Relaxed surfaces of CuBS2 (R3c)

Miller indices refer to the conventional cell with roughly a = 14.5 Å, c = 6.8 Å. A slab's termination, or an adsorbate's site, needn't be the most stable one. Unless it was free, the lattice is the bulk crystal's, which may come from another functional.

A (0001) slab (30 B, 30 Cu and 60 S atoms), relaxed in r2SCAN with the first 48 atoms held:
120
Lattice="14.6173 0 0 7.3087 12.659 0 0 0 24.8454" pbc="T T F"
S 12.783 0.389 10.523
S 1.254 1.394 10.523
B 14.088 1.636 10.538
S 7.889 10.876 10.523
B 20.774 11.382 10.538
B 8.99 12.3 10.538
S 13.516 3.344 10.636
S 19.58 10.033 10.636
S 10.756 11.94 10.636
Cu 4.034 1.626 10.87
Cu 11.193 2.681 10.87
Cu 6.7 8.353 10.87
S 14.037 6.656 11.674
B 15.769 7.163 11.689
B 12.936 8.08 11.689
S 16.452 8.829 11.674
S 13.363 9.833 11.674
B 15.147 10.075 11.689
S 16.963 5.813 11.787
S 11.17 7.721 11.787
S 15.718 11.784 11.787
Cu 15.227 4.133 12.021
Cu 10.584 10.065 12.021
Cu 18.042 11.12 12.021
S 7.889 2.436 12.825
B 6.157 2.943 12.84
B 8.99 3.861 12.84
S 5.474 4.609 12.825
S 8.563 5.614 12.825
B 6.779 5.855 12.84
S 4.963 1.594 12.938
S 10.756 3.501 12.938
S 6.208 7.564 12.938
Cu 11.342 5.845 13.172
Cu 18.501 6.9 13.172
Cu 14.008 12.573 13.172
S 1.835 0.389 13.976
S 13.363 1.394 13.976
B 15.147 1.636 13.991
S 6.729 10.876 13.976
B 8.46 11.382 13.991
B 20.245 12.3 13.991
S 15.718 3.344 14.089
S 9.655 10.033 14.089
S 18.479 11.94 14.089
Cu 10.584 1.626 14.323
Cu 3.425 2.681 14.323
Cu 7.918 8.353 14.323
S 1.753 0.694 6.823
S 13.139 1.171 6.823
S 7.033 10.793 6.823
B 14.869 1.702 6.885
B 8.657 11.59 6.885
B 20.326 12.026 6.885
S 15.091 3.495 7.032
S 10.098 10.501 7.032
S 18.663 11.322 7.032
S 15.134 6.641 8.067
B 13.415 7.195 8.123
B 16.296 8.02 8.123
S 12.801 8.891 8.067
S 15.916 9.786 8.067
B 14.141 10.103 8.123
Cu 10.295 0.163 8.171
Cu 2.302 3.662 8.171
Cu 9.329 8.834 8.171
S 12.15 5.941 8.301
S 18.015 7.552 8.301
S 13.687 11.825 8.301
Cu 13.56 4.172 8.552
Cu 18.842 9.657 8.552
Cu 11.451 11.489 8.552
S 6.696 2.44 9.033
S 9.156 4.578 9.033
S 6.074 5.64 9.033
B 8.428 2.937 9.118
B 5.638 3.892 9.118
B 7.86 5.83 9.118
S 9.621 1.637 9.579
S 3.916 3.508 9.579
Cu 17.725 5.743 9.641
Cu 10.729 7.096 9.641
S 8.389 7.513 9.579
Cu 15.398 12.479 9.641
S 12.522 5.638 15.092
S 18.091 8.025 15.092
S 13.239 11.655 15.092
S 15.358 6.708 15.335
B 13.597 7.076 15.255
B 16.309 8.238 15.255
S 12.748 8.663 15.335
S 15.746 9.946 15.335
B 13.946 10.005 15.255
Cu 7.748 0.158 15.504
Cu 13.962 3.841 15.484
Cu 3.571 5.87 15.504
Cu 10.607 6.631 15.504
Cu 18.927 10.171 15.484
Cu 10.963 11.306 15.484
S 9.376 1.404 16.295
S 3.836 3.838 16.295
S 8.714 7.418 16.295
B 8.34 2.87 16.545
B 5.624 4.001 16.545
B 7.962 5.788 16.545
S 6.578 2.48 16.644
S 9.181 4.457 16.644
S 6.167 5.722 16.644
Cu 3.393 1.737 16.689
Cu 11.417 2.07 16.689
Cu 7.117 8.852 16.689
S 13.144 3.186 17.472
S 19.904 9.79 17.472
S 10.805 12.342 17.472
B 13.924 1.59 17.783
B 20.896 11.264 17.783
B 9.032 12.464 17.783
S 12.75 0.205 17.924
S 1.111 1.515 17.924
S 8.065 10.939 17.924

A (11-20) slab (12 B, 12 Cu and 24 S atoms), relaxed in r2SCAN with the first 24 atoms held:
48
Lattice="6.9056 0 0 2.3019 8.4393 0 0 0 29.2167" pbc="T T F"
B 1.033 2.584 11.484
S 4.47 6.003 11.534
Cu 5.968 0.086 11.563
S 1.13 0.875 12.055
B 7.938 5.496 12.106
S 4.47 2.826 12.209
B 4.485 4.579 12.635
S 7.923 3.83 12.789
S 8.036 6.845 13.3
Cu 5.968 6.814 14.229
Cu 1.364 1.539 14.379
S 4.583 4.938 14.401
S 3.432 0.719 14.816
Cu 2.515 5.759 14.838
Cu 4.817 2.594 14.988
S 6.885 2.626 15.917
S 9.074 8.05 16.428
B 3.334 0.359 16.581
S 5.621 7.045 17.008
B 6.787 1.277 17.111
S 2.281 5.095 17.162
S 3.319 1.783 17.683
Cu 7.119 4.306 17.654
B 2.184 6.804 17.733
S 7.89 4.86 7.381
Cu 6.153 5.859 8.217
Cu 2.601 5.949 8.382
S 4.428 7.078 8.714
S 4.409 3.847 9.087
B 7.862 4.484 9.185
S 0.971 2.748 9.682
B 4.41 5.536 9.79
S 4.682 0.847 9.894
S 7.876 5.941 10.333
B 4.504 2.564 10.41
Cu 2.615 0.21 10.459
Cu 3.766 4.43 18.758
B 5.655 6.783 18.807
S 6.725 1.722 18.884
S 5.833 5.066 19.323
B 3.259 1.317 19.427
S 2.122 6.968 19.534
B 6.711 0.264 20.032
S 5.559 8.067 20.13
S 3.277 2.859 20.503
Cu 1.45 1.729 20.835
Cu 5.002 1.639 21
S 6.739 0.641 21.836

A (01-12) slab (24 B, 24 Cu and 48 S atoms), relaxed in r2SCAN with the first 48 atoms held:
96
Lattice="8.7476 0 0 0 14.6173 0 0 0 25.9718" pbc="T T F"
Cu 1.072 7.918 10.401
Cu 5.446 14.008 10.401
S 2.755 9.655 10.618
S 7.128 12.271 10.618
S 7.971 0.58 10.73
S 3.597 6.729 10.73
B 4.082 8.46 10.879
B 8.456 13.466 10.879
B 0.593 1.681 11.12
S 0.221 3.447 11.119
S 4.595 3.862 11.119
B 4.967 5.627 11.12
S 5.693 9.143 11.302
S 1.319 12.783 11.302
S 2.289 1.254 11.566
S 6.663 6.054 11.566
B 6.891 7.838 11.645
B 2.518 14.088 11.645
Cu 6.795 3.275 11.962
Cu 2.421 4.034 11.962
S 8.514 8.41 12.189
Cu 7.812 10.733 12.24
Cu 3.439 11.193 12.24
S 4.141 13.516 12.189
Cu 4.537 0.609 13.732
Cu 0.163 6.7 13.732
S 6.22 2.346 13.949
S 1.846 4.963 13.949
S 2.688 7.889 14.061
S 7.062 14.037 14.061
B 7.547 1.152 14.21
B 3.173 6.157 14.21
B 4.059 8.99 14.451
S 3.686 10.756 14.451
S 8.06 11.17 14.451
B 8.432 12.936 14.451
S 0.411 1.835 14.633
S 4.785 5.474 14.633
S 5.754 8.563 14.897
S 1.38 13.363 14.897
B 1.609 0.53 14.976
B 5.983 6.779 14.976
Cu 1.512 10.584 15.293
Cu 5.886 11.342 15.293
S 3.232 1.101 15.52
S 7.606 6.208 15.52
Cu 2.53 3.425 15.571
Cu 6.904 3.884 15.571
S 8.398 2.677 7.113
S 4.025 4.631 7.113
B 0.75 1.238 7.256
S 2.474 1.785 7.335
S 6.848 5.523 7.335
B 5.124 6.071 7.256
S 4.456 7.746 7.258
S 0.083 14.18 7.258
B 5.765 8.938 7.683
B 1.391 12.988 7.683
S 5.359 10.66 7.843
S 0.985 11.266 7.843
Cu 6.548 1.939 7.883
Cu 2.174 5.37 7.883
B 3.475 0.48 8.041
B 7.848 6.828 8.041
S 7.498 8.574 8.134
S 3.124 13.352 8.134
Cu 3.155 10.627 8.583
Cu 7.529 11.299 8.583
Cu 4.606 3.368 8.904
Cu 0.233 3.94 8.904
S 4.963 1.01 8.953
S 0.59 6.299 8.953
Cu 7.706 7.981 16.976
Cu 3.332 13.945 16.976
S 0.791 9.403 17.085
S 5.165 12.523 17.085
Cu 0.912 3.335 17.461
Cu 5.285 3.974 17.461
S 6.076 0.757 17.614
S 1.702 6.552 17.614
B 2.096 8.314 17.682
B 6.469 13.612 17.682
S 7.437 3.508 17.801
S 3.063 3.801 17.801
Cu 5.823 10.564 17.802
Cu 1.449 11.362 17.802
B 7.528 1.706 18.06
B 3.154 5.602 18.06
S 3.605 9.116 18.247
S 7.979 12.81 18.247
B 4.953 7.936 18.538
B 0.58 13.99 18.538
S 0.396 1.182 18.706
S 4.77 6.127 18.706
S 6.558 8.713 18.756
S 2.184 13.213 18.756

A (10-11) slab (12 B, 12 Cu and 24 S atoms), relaxed in r2SCAN with the first 20 atoms held:
48
Lattice="8.7476 0 0 -3.4652 8.032 0 0 0 26.0925" pbc="T T F"
B 1.356 3.026 10.834
S 2.968 2.229 10.936
Cu -2.752 8.007 10.939
Cu 5.087 0.393 11.13
S 0.871 4.664 11.417
B 4.166 3.274 11.789
S 5.789 2.529 12.047
B 2.241 5.504 12.228
S 3.937 4.93 12.458
S 1.869 7.111 12.96
S -2.505 7.488 13.132
Cu -0.305 6.605 13.656
B 1.333 1.063 13.865
S -0.037 2.226 13.967
Cu 4.069 7.295 13.97
Cu 6.185 3.445 14.161
S 3.028 1.266 14.448
B 0.448 3.741 14.82
S -0.88 4.935 15.078
B 3.257 2.857 15.26
S 2.232 2.334 6.547
B 2.799 3.88 7.374
S 1.521 5.163 7.523
Cu 3.494 0.995 7.652
S 4.53 3.918 7.935
Cu 1.21 1.657 8.395
B 2.194 6.548 8.441
B 4.909 5.457 8.81
S 3.873 6.93 8.955
S 1.073 7.849 9.085
Cu -1.104 7.337 9.151
S -2.279 5.589 9.71
S -0.007 2.003 10.159
Cu 7.022 3.57 10.508
S 2.04 4.168 15.509
S 4.89 3.242 15.955
Cu 4.459 5.39 16.043
S 3.468 7.315 16.134
B 8.184 0.164 17.099
S -2.378 7.512 17.12
Cu -0.113 5.819 17.189
Cu 5.387 1.543 17.359
S 0.467 7.964 17.843
B 2.278 0.625 17.891
S 7.588 1.62 17.972
B 0.209 2.801 18.428
S 1.963 2.275 18.553
S -0.263 4.429 18.897

A (10-11) slab (12 B, 12 Cu and 24 S atoms), relaxed in r2SCAN with the first 20 atoms held:
48
Lattice="8.7476 0 0 -3.4652 8.032 0 0 0 26.0925" pbc="T T F"
B 1.356 3.026 10.834
S 2.968 2.229 10.936
Cu -2.752 8.007 10.939
Cu 5.087 0.393 11.13
S 0.871 4.664 11.417
B 4.166 3.274 11.789
S 5.789 2.529 12.047
B 2.241 5.504 12.228
S 3.937 4.93 12.458
S 1.869 7.111 12.96
S -2.505 7.488 13.132
Cu -0.305 6.605 13.656
B 1.333 1.063 13.865
S -0.037 2.226 13.967
Cu 4.069 7.295 13.97
Cu 6.185 3.445 14.161
S 3.028 1.266 14.448
B 0.448 3.741 14.82
S -0.88 4.935 15.078
B 3.257 2.857 15.26
S 2.255 2.317 6.549
B 2.812 3.864 7.377
S 1.526 5.134 7.544
Cu 3.523 0.988 7.663
S 4.545 3.908 7.935
Cu 1.23 1.634 8.4
B 2.202 6.53 8.444
B 4.926 5.456 8.796
S 3.888 6.929 8.93
Cu -1.12 7.355 9.14
S 1.07 7.814 9.099
S -2.261 5.585 9.694
S -0.004 2.007 10.152
Cu 7.024 3.567 10.509
S 2.04 4.167 15.51
S 4.888 3.247 15.953
Cu 4.447 5.394 16.052
S 3.483 7.333 16.138
B 8.207 0.189 17.088
Cu -0.114 5.825 17.172
S -2.37 7.507 17.162
Cu 5.399 1.54 17.347
S 0.481 7.965 17.838
B 2.294 0.629 17.908
S 7.623 1.689 17.892
B 0.247 2.831 18.425
S 1.991 2.278 18.575
S -0.192 4.464 18.911
